Relaxed surfaces of Mg2BeCu3 (P4332)

Miller indices refer to the conventional cell with roughly a = 6.8 Å. A slab's termination, or an adsorbate's site, needn't be the most stable one. Unless it was free, the lattice is the bulk crystal's, which may come from another functional.

A (311) slab with OH added as an adsorbate (Be20Cu60HMg40O), relaxed in r2SCAN with the first 66 atoms held:
122
Lattice="9.6573 0 0 4.8286 16.0148 0 0 0 24.6147" pbc="T T F"
Be 2.412 5.066 6.24
Cu 4.73 13.147 6.234
Mg 2.403 0.867 6.624
Mg 4.787 8.807 6.602
Mg 7.169 0.793 6.676
Mg 9.797 8.766 6.656
Cu 1.165 3.363 6.954
Cu 2.48 7.128 7.005
Cu 7.289 7.397 6.959
Cu 8.466 11.149 6.999
Cu 5.927 11.2 7.03
Be 3.621 11.29 7.042
Cu 10.872 11.279 6.975
Be 4.781 15.257 7.032
Cu 9.513 15.259 7.047
Be 8.444 3.215 7.11
Cu 6.164 3.314 7.144
Cu 3.615 3.393 7.069
Mg 4.863 5.807 7.061
Mg 9.635 5.818 7.103
Mg 7.239 13.746 7.058
Mg 12.009 13.822 7.1
Cu 9.6 1.403 7.795
Be 7.228 9.47 7.948
Cu 12.201 9.453 7.935
Cu 4.767 1.478 8.045
Mg 7.249 5.17 8.717
Mg 9.642 13.091 8.704
Mg 2.35 5.096 8.829
Mg 4.88 13.109 8.812
Cu 5.946 7.735 8.92
Cu 6.104 15.633 8.878
Cu 9.54 3.632 9.018
Be 4.83 3.659 9.011
Be 3.613 7.648 9.002
Cu 8.462 7.755 9.043
Cu 7.28 11.567 9.048
Cu 12.148 11.749 8.964
Cu 13.277 15.547 8.969
Cu 10.821 15.572 9.047
Be 8.431 15.654 9.01
Cu 10.922 7.661 9.096
Mg 2.377 2.195 9.232
Mg 9.695 10.203 9.232
Mg 7.243 2.139 9.264
Mg 4.829 10.214 9.296
Cu 4.771 5.806 9.93
Cu 7.358 13.831 10.028
Be 12.072 13.831 10.028
Cu 9.6 5.841 10.126
Mg 4.866 1.445 10.824
Mg 9.657 1.433 10.76
Mg 7.205 9.452 10.824
Mg 12.072 9.509 10.792
Cu 2.472 0.086 11.008
Cu 3.621 3.9 11.008
Cu 6.093 3.986 10.96
Cu 10.807 12.098 11.008
Cu 10.807 3.917 11.106
Be 8.45 4.004 11.057
Cu 4.714 8.007 11.057
Be 9.657 8.007 11.057
Be 8.45 12.011 11.057
Cu 13.279 12.115 11.106
Cu 12.129 15.928 11.106
Cu 6.093 12.028 11.155
Mg 2.414 6.512 11.343
Mg 7.202 6.562 11.28
Mg 4.864 14.574 11.29
Mg 9.644 14.583 11.351
Cu 9.604 10.168 11.986
Be 2.399 2.172 12.083
Cu 7.353 2.18 12.08
Cu 4.773 10.202 12.188
Mg 4.827 5.8 12.795
Mg 12.012 13.835 12.842
Mg 7.24 13.917 12.845
Mg 9.69 5.82 12.857
Cu 1.136 0.45 13.04
Cu 7.283 4.455 13.048
Cu 8.455 8.255 13.05
Cu 10.916 8.348 13.028
Be 3.652 8.369 13.117
Be 4.854 12.358 13.082
Cu 9.51 12.392 13.09
Cu 6.083 0.377 13.177
Be 8.437 0.39 13.168
Cu 3.582 0.475 13.196
Cu 2.491 4.244 13.167
Cu 5.986 8.269 13.167
Mg 4.877 2.902 13.292
Mg 7.259 10.852 13.337
Mg 12.035 10.923 13.336
Mg 9.652 2.925 13.396
Cu 4.763 14.536 14.02
Cu 2.562 6.543 14.177
Be 7.255 6.564 14.158
Cu 9.555 14.617 14.334
Be 4.876 0.783 15.03
Mg 7.257 2.28 15.013
Cu 12.194 8.824 15.04
Mg 4.87 10.221 15.032
Mg 9.706 10.191 14.959
Cu 6.118 12.727 14.992
Cu 13.251 12.657 14.965
Cu 9.477 0.749 15.092
Mg 2.372 2.171 15.117
Be 3.644 4.712 15.084
Cu 10.874 4.732 15.125
Cu 5.949 4.836 15.064
Cu 8.476 4.854 15.095
Cu 10.845 12.704 15.082
Be 8.439 12.762 15.07
Cu 7.312 8.683 15.179
Mg 9.751 7.245 15.432
Mg 12.031 15.194 15.429
Mg 4.852 7.221 15.486
Mg 7.187 15.187 15.523
Cu 4.795 2.88 15.857
Cu 7.378 10.957 15.963
O 1.526 0.781 16.355
H 1.354 0.964 17.283
